Relaxed structures from a DFT study of TiCpCl adsorbed on Al-terminated γ-TiAl(110)

They can include metastable forms and reference structures, such as a clean host or a free molecule. Learned potentials proposed many of the starting structures, and made any amorphous part.

A slab (Al48C5ClH5Ti37, net moment 0.3 μB), relaxed in rev-vdW-DF2 with the first 48 atoms held:
96
Lattice="12.1905 0 0 -4.0635 11.2331 0 0 0 25" pbc="T T F"
Al 0 1.404 6
Al 4.064 1.404 6
Al 8.127 1.404 6
Al 0 4.212 6
Al 4.064 4.212 6
Al 8.127 4.212 6
Al 0 7.021 6
Al 4.064 7.021 6
Al 8.127 7.021 6
Al 0 9.829 6
Al 4.064 9.829 6
Al 8.127 9.829 6
Ti 2.032 0 7.404
Ti 6.095 0 7.404
Ti 10.159 0 7.404
Ti 2.032 2.808 7.404
Ti 6.095 2.808 7.404
Ti 10.159 2.808 7.404
Ti -2.032 5.617 7.404
Ti 2.032 5.617 7.404
Ti 6.095 5.617 7.404
Ti -2.032 8.425 7.404
Ti 2.032 8.425 7.404
Ti 6.095 8.425 7.404
Al 0 1.404 8.808
Al 4.064 1.404 8.808
Al 8.127 1.404 8.808
Al 0 4.212 8.808
Al 4.064 4.212 8.808
Al 8.127 4.212 8.808
Al 0 7.021 8.808
Al 4.064 7.021 8.808
Al 8.127 7.021 8.808
Al 0 9.829 8.808
Al 4.064 9.829 8.808
Al 8.127 9.829 8.808
Ti 2.032 0 10.212
Ti 6.095 0 10.212
Ti 10.159 0 10.212
Ti 2.032 2.808 10.212
Ti 6.095 2.808 10.212
Ti 10.159 2.808 10.212
Ti -2.032 5.617 10.212
Ti 2.032 5.617 10.212
Ti 6.095 5.617 10.212
Ti -2.032 8.425 10.212
Ti 2.032 8.425 10.212
Ti 6.095 8.425 10.212
Al -0.003 1.402 11.62
Al 4.063 1.402 11.636
Al 8.131 1.414 11.638
Al 0.006 4.219 11.622
Al 4.058 4.199 11.627
Al 4.062 7.031 11.627
Al 8.127 7.008 11.622
Al -0.001 9.826 11.636
Al 4.065 9.831 11.636
Al 8.127 9.822 11.624
Al 8.131 4.216 11.663
Al -0.001 7.023 11.654
Ti 6.1 0.004 13.05
Ti 10.158 0.008 13.032
Ti 2.005 2.812 13.046
Ti 2.074 5.621 13.031
Ti 6.025 5.606 13.035
Ti 6.108 8.408 13.048
Ti -2.038 11.22 13.034
Ti 6.096 2.816 13.066
Ti 10.181 2.832 13.064
Ti -2.006 5.614 13.077
Ti -2.043 8.405 13.056
Ti 2.028 8.426 13.058
Al 0.006 1.382 14.333
Al 8.115 9.829 14.33
Al 4.047 1.402 14.357
Al 8.134 1.407 14.368
Al 4.037 4.199 14.38
Al 8.098 4.203 14.444
Al 0.024 7.031 14.441
Al 4.064 7.028 14.377
Al 8.097 6.984 14.358
Al 0.009 9.83 14.358
Al 4.074 9.828 14.357
Al 0.072 4.222 14.451
Ti 10.107 5.62 15.874
H 7.572 7.559 16.506
Cl -0.338 4.089 16.738
C 8.44 6.997 16.865
H -2.125 8.551 16.891
C -2.485 7.577 17.213
H 7.489 5.05 17.473
C 8.355 5.706 17.489
C -1.8 6.651 18.019
C 9.561 5.502 18.191
H -0.789 6.766 18.402
H 9.832 4.605 18.741

A slab (Al48C5ClH5Ti37, net moment 0.3 μB), relaxed in rev-vdW-DF2 with the first 48 atoms held:
96
Lattice="12.1905 0 0 -4.0635 11.2331 0 0 0 25" pbc="T T F"
Al 0 1.404 6
Al 4.064 1.404 6
Al 8.127 1.404 6
Al 0 4.212 6
Al 4.064 4.212 6
Al 8.127 4.212 6
Al 0 7.021 6
Al 4.064 7.021 6
Al 8.127 7.021 6
Al 0 9.829 6
Al 4.064 9.829 6
Al 8.127 9.829 6
Ti 2.032 0 7.404
Ti 6.095 0 7.404
Ti 10.159 0 7.404
Ti 2.032 2.808 7.404
Ti 6.095 2.808 7.404
Ti 10.159 2.808 7.404
Ti -2.032 5.617 7.404
Ti 2.032 5.617 7.404
Ti 6.095 5.617 7.404
Ti -2.032 8.425 7.404
Ti 2.032 8.425 7.404
Ti 6.095 8.425 7.404
Al 0 1.404 8.808
Al 4.064 1.404 8.808
Al 8.127 1.404 8.808
Al 0 4.212 8.808
Al 4.064 4.212 8.808
Al 8.127 4.212 8.808
Al 0 7.021 8.808
Al 4.064 7.021 8.808
Al 8.127 7.021 8.808
Al 0 9.829 8.808
Al 4.064 9.829 8.808
Al 8.127 9.829 8.808
Ti 2.032 0 10.212
Ti 6.095 0 10.212
Ti 10.159 0 10.212
Ti 2.032 2.808 10.212
Ti 6.095 2.808 10.212
Ti 10.159 2.808 10.212
Ti -2.032 5.617 10.212
Ti 2.032 5.617 10.212
Ti 6.095 5.617 10.212
Ti -2.032 8.425 10.212
Ti 2.032 8.425 10.212
Ti 6.095 8.425 10.212
Al 0.004 1.397 11.623
Al 4.059 1.417 11.627
Al -0.004 4.214 11.621
Al 4.064 4.212 11.634
Al 8.13 4.205 11.64
Al -0.001 7.025 11.632
Al 4.068 7.024 11.626
Al 8.123 7.022 11.637
Al -0.001 9.82 11.626
Al 4.066 9.841 11.622
Al 8.131 1.403 11.663
Al 8.123 9.826 11.655
Ti 6.026 0.011 13.033
Ti 2.003 2.8 13.043
Ti -2.028 5.613 13.04
Ti 2.028 5.622 13.025
Ti 6.092 5.618 13.047
Ti 2.05 8.445 13.046
Ti -1.989 11.228 13.03
Ti 10.18 0.004 13.079
Ti 6.096 2.804 13.066
Ti 10.184 2.787 13.068
Ti -2.038 8.427 13.058
Ti 6.08 8.44 13.059
Al 0.011 4.237 14.336
Al 0.008 7.031 14.35
Al 4.052 7.011 14.334
Al 4.038 1.417 14.38
Al 8.096 1.419 14.443
Al 4.045 4.21 14.352
Al 8.13 4.213 14.369
Al 8.138 7.02 14.36
Al 0.002 9.822 14.376
Al 8.148 9.819 14.443
Al 4.034 9.867 14.36
Al 0.072 1.392 14.452
Ti 10.098 0.006 15.874
H 3.507 9.285 16.498
Cl -0.337 1.524 16.739
H 6.004 8.326 16.938
C 4.364 9.864 16.856
C 5.629 9.303 17.236
H 7.445 0.576 17.421
C 4.255 11.164 17.46
C 6.289 10.247 18.041
C 9.51 0.157 18.18
H 7.294 10.148 18.445
H 9.763 1.067 18.718
